Relaxed structures: F-43m YNiSb(110) on Immm CsS(101)

4 cells of YNiSb(110) on 3 of CsS(101), with [001] along [11-1]; the film is strained by +0.6% and −0.4% in the plane and +0.0% along its normal. The learned potential PET-MAD placed the film on the substrate, for up to three pairs of terminations. DFT then relaxed up to 6 Å on each side of the interface, with the rest of the substrate held and the rest of the film rigid, and the same atoms of each slab alone.

The interface (30 Cs, 40 Ni, 30 S, 40 Sb and 40 Y atoms), relaxed in r2SCAN+rVV10:
180
Lattice="6.3054 0 0 0.1746 17.8952 0 0 0 56" pbc="T T F"
Cs 5.936 4.771 6.95
Cs 3.893 10.736 6.95
Cs 1.849 16.701 6.95
S 1.467 2.15 8.068
S 2.705 3.867 8.054
S 5.729 8.115 8.068
S 0.661 9.832 8.054
S 3.685 14.08 8.068
S 4.923 15.797 8.054
Cs 4.609 1.216 9.221
Cs 2.565 7.181 9.221
Cs 0.522 13.146 9.221
Cs 1.7 3.295 11.316
Cs 5.962 9.26 11.316
Cs 3.918 15.225 11.316
S 3.603 0.637 12.499
S 4.827 2.35 12.499
S 1.56 6.602 12.499
S 2.784 8.315 12.499
S 5.821 12.567 12.499
S 0.74 14.28 12.499
Cs 4.69 5.659 13.675
Cs 2.647 11.624 13.675
Cs 0.603 17.589 13.675
Cs 3.785 1.801 15.768
Cs 1.741 7.766 15.768
Cs 6.003 13.731 15.768
S 0.61 0.858 16.943
S 3.648 5.11 16.943
S 4.872 6.823 16.943
S 1.604 11.075 16.943
S 2.828 12.788 16.943
S 5.866 17.04 16.943
Cs 0.473 4.167 18.119
Cs 4.735 10.132 18.119
Cs 2.691 16.097 18.119
Cs 5.873 0.309 20.212
Cs 3.829 6.274 20.212
Cs 1.786 12.239 20.212
Cs 2.613 2.648 21.432
S 5.736 3.618 21.387
S 0.655 5.331 21.387
S 3.692 9.583 21.387
S 4.916 11.296 21.387
S 1.649 15.548 21.387
S 2.873 17.261 21.387
Cs 0.6 8.592 22.108
Cs 4.805 14.789 22.844
Cs 5.643 1.482 24.472
S 2.482 3.033 24.487
Cs 5.337 4.988 24.463
Cs 4.633 10.095 24.838
Cs 2.586 17.612 25.705
Cs 2.232 6.537 25.755
Cs 2.226 13.075 25.759
S 1.767 9.927 26.609
S 5.383 7.632 27.022
S 5.467 12.504 27.016
S 5.684 16.872 27.073
S 5.672 3.381 27.343
Y 6.008 10.063 28.374
Y 5.899 14.63 28.616
Y 5.844 1.138 28.711
Y 5.863 5.617 28.736
Sb 2.904 10.111 28.938
Ni 4.165 12.344 28.913
Sb 2.682 1.209 29.048
Ni 4.087 3.406 29.01
Ni 4.129 7.858 28.967
Sb 2.751 14.648 28.966
Ni 4.214 16.854 28.953
Sb 2.722 5.607 29.114
Ni 1.006 10.135 30.891
Sb 5.71 7.91 31.039
Sb 5.742 12.352 30.992
Ni 0.894 1.175 31.126
Sb 5.641 3.407 31.137
Y 2.531 7.886 31.136
Y 2.572 12.385 31.085
Ni 1.017 14.61 31.069
Y 2.62 16.832 31.142
Sb 5.782 16.827 31.089
Y 2.465 3.391 31.2
Ni 0.956 5.652 31.15
Y 5.626 1.162 33.335
Y 5.67 5.671 33.33
Ni 4.146 7.921 33.343
Sb 2.601 10.142 33.323
Y 5.766 10.136 33.266
Ni 4.178 12.356 33.323
Sb 2.611 14.593 33.344
Y 5.766 14.575 33.301
Ni 4.228 16.825 33.35
Sb 2.476 1.164 33.373
Ni 4.107 3.422 33.365
Sb 2.523 5.66 33.368
Ni 0.909 1.182 35.559
Y 2.504 3.412 35.56
Sb 5.659 3.416 35.558
Ni 0.953 5.656 35.559
Y 2.548 7.886 35.56
Sb 5.703 7.889 35.558
Ni 0.997 10.13 35.559
Y 2.592 12.36 35.56
Sb 5.747 12.363 35.558
Ni 1.04 14.604 35.559
Y 2.635 16.834 35.56
Sb 5.79 16.837 35.558
Sb 2.485 1.179 37.791
Y 5.635 1.175 37.792
Ni 4.084 3.419 37.792
Y 5.679 5.649 37.792
Sb 2.528 5.653 37.791
Ni 4.127 7.893 37.792
Sb 2.572 10.126 37.791
Y 5.723 10.123 37.792
Ni 4.171 12.367 37.792
Sb 2.616 14.6 37.791
Y 5.766 14.597 37.792
Ni 4.215 16.84 37.792
Ni 0.909 1.182 40.024
Y 2.504 3.412 40.025
Sb 5.659 3.416 40.023
Ni 0.953 5.656 40.024
Y 2.548 7.886 40.025
Sb 5.703 7.889 40.023
Ni 0.997 10.13 40.024
Y 2.592 12.36 40.025
Sb 5.747 12.363 40.023
Ni 1.04 14.604 40.024
Y 2.635 16.834 40.025
Sb 5.79 16.837 40.023
Sb 2.485 1.179 42.255
Y 5.635 1.175 42.257
Ni 4.084 3.419 42.257
Y 5.679 5.649 42.257
Sb 2.528 5.653 42.255
Ni 4.127 7.893 42.257
Sb 2.572 10.126 42.255
Y 5.723 10.123 42.257
Ni 4.171 12.367 42.257
Sb 2.616 14.6 42.255
Y 5.766 14.597 42.257
Ni 4.215 16.84 42.257
Ni 0.909 1.182 44.489
Y 2.504 3.412 44.489
Sb 5.659 3.416 44.488
Ni 0.953 5.656 44.489
Y 2.548 7.886 44.489
Sb 5.703 7.889 44.488
Ni 0.997 10.13 44.489
Y 2.592 12.36 44.489
Sb 5.747 12.363 44.488
Ni 1.04 14.604 44.489
Y 2.635 16.834 44.489
Sb 5.79 16.837 44.488
Sb 2.495 1.179 46.734
Y 5.63 1.173 46.714
Ni 4.061 3.417 46.719
Y 5.673 5.647 46.714
Sb 2.538 5.652 46.734
Ni 4.104 7.891 46.719
Sb 2.582 10.126 46.734
Y 5.717 10.121 46.714
Ni 4.148 12.364 46.719
Sb 2.626 14.6 46.734
Y 5.761 14.595 46.714
Ni 4.191 16.838 46.719
Ni 0.845 1.176 48.77
Ni 0.889 5.65 48.77
Ni 0.933 10.124 48.77
Ni 0.976 14.597 48.77
Y 2.549 3.41 48.961
Sb 5.721 3.419 49.017
Y 2.592 7.883 48.961
Sb 5.764 7.893 49.017
Y 2.636 12.357 48.961
Sb 5.808 12.366 49.017
Y 2.68 16.831 48.961
Sb 5.851 16.84 49.017

The strained slab of F-43m YNiSb(110) alone (40 Ni, 40 Sb and 40 Y atoms), relaxed in r2SCAN+rVV10:
120
Lattice="6.3054 0 0 0.1746 17.8952 0 0 0 33.6" pbc="T T F"
Sb 2.554 1.191 6.687
Sb 2.597 5.665 6.687
Sb 2.641 10.139 6.687
Sb 2.684 14.612 6.687
Y 5.687 1.183 6.775
Y 5.731 5.657 6.775
Y 5.774 10.13 6.775
Y 5.818 14.605 6.775
Ni 4.084 3.426 6.971
Ni 4.128 7.9 6.971
Ni 4.171 12.373 6.971
Ni 4.215 16.847 6.971
Ni 0.873 1.186 8.992
Y 2.531 3.417 8.985
Sb 5.708 3.422 8.973
Ni 0.916 5.66 8.992
Y 2.575 7.891 8.985
Sb 5.751 7.896 8.973
Ni 0.96 10.133 8.992
Y 2.618 12.365 8.985
Sb 5.795 12.37 8.973
Ni 1.003 14.607 8.992
Y 2.662 16.838 8.985
Sb 5.839 16.844 8.973
Sb 2.507 1.185 11.221
Y 5.653 1.182 11.214
Ni 4.117 3.426 11.229
Sb 2.55 5.659 11.221
Y 5.697 5.656 11.214
Ni 4.16 7.9 11.229
Sb 2.594 10.133 11.221
Y 5.741 10.13 11.214
Ni 4.204 12.374 11.229
Sb 2.638 14.606 11.221
Y 5.784 14.603 11.214
Ni 4.247 16.848 11.229
Ni 0.937 1.188 13.444
Y 2.532 3.419 13.445
Sb 5.687 3.422 13.443
Ni 0.981 5.662 13.444
Y 2.576 7.893 13.445
Sb 5.731 7.896 13.443
Ni 1.024 10.136 13.444
Y 2.619 12.366 13.445
Sb 5.774 12.37 13.443
Ni 1.068 14.61 13.444
Y 2.663 16.84 13.445
Sb 5.818 16.843 13.443
Sb 2.512 1.185 15.676
Y 5.663 1.182 15.677
Ni 4.111 3.425 15.677
Sb 2.556 5.659 15.676
Y 5.707 5.656 15.677
Ni 4.155 7.899 15.677
Sb 2.6 10.133 15.676
Y 5.75 10.129 15.677
Ni 4.199 12.373 15.677
Sb 2.643 14.607 15.676
Y 5.794 14.603 15.677
Ni 4.242 16.847 15.677
Ni 0.937 1.188 17.909
Y 2.532 3.419 17.91
Sb 5.687 3.422 17.908
Ni 0.981 5.662 17.909
Y 2.576 7.893 17.91
Sb 5.731 7.896 17.908
Ni 1.024 10.136 17.909
Y 2.619 12.366 17.91
Sb 5.774 12.37 17.908
Ni 1.068 14.61 17.909
Y 2.663 16.84 17.91
Sb 5.818 16.843 17.908
Sb 2.512 1.185 20.14
Y 5.663 1.182 20.142
Ni 4.111 3.425 20.142
Sb 2.556 5.659 20.14
Y 5.707 5.656 20.142
Ni 4.155 7.899 20.142
Sb 2.6 10.133 20.14
Y 5.75 10.129 20.142
Ni 4.199 12.373 20.142
Sb 2.643 14.607 20.14
Y 5.794 14.603 20.142
Ni 4.242 16.847 20.142
Ni 0.937 1.188 22.374
Y 2.532 3.419 22.375
Sb 5.687 3.422 22.373
Ni 0.981 5.662 22.374
Y 2.576 7.893 22.375
Sb 5.731 7.896 22.373
Ni 1.024 10.136 22.374
Y 2.619 12.366 22.375
Sb 5.774 12.37 22.373
Ni 1.068 14.61 22.374
Y 2.663 16.84 22.375
Sb 5.818 16.843 22.373
Sb 2.522 1.185 24.619
Y 5.657 1.18 24.599
Ni 4.088 3.423 24.604
Sb 2.566 5.659 24.619
Y 5.701 5.654 24.599
Ni 4.132 7.897 24.604
Sb 2.61 10.133 24.619
Y 5.745 10.127 24.599
Ni 4.176 12.371 24.604
Sb 2.653 14.606 24.619
Y 5.788 14.601 24.599
Ni 4.219 16.845 24.604
Ni 0.873 1.182 26.655
Ni 0.917 5.656 26.655
Ni 0.96 10.13 26.655
Ni 1.004 14.604 26.655
Y 2.576 3.416 26.846
Y 2.62 7.89 26.846
Y 2.664 12.364 26.846
Y 2.707 16.837 26.846
Sb 5.748 3.425 26.902
Sb 5.792 7.899 26.902
Sb 5.836 12.373 26.902
Sb 5.879 16.847 26.902
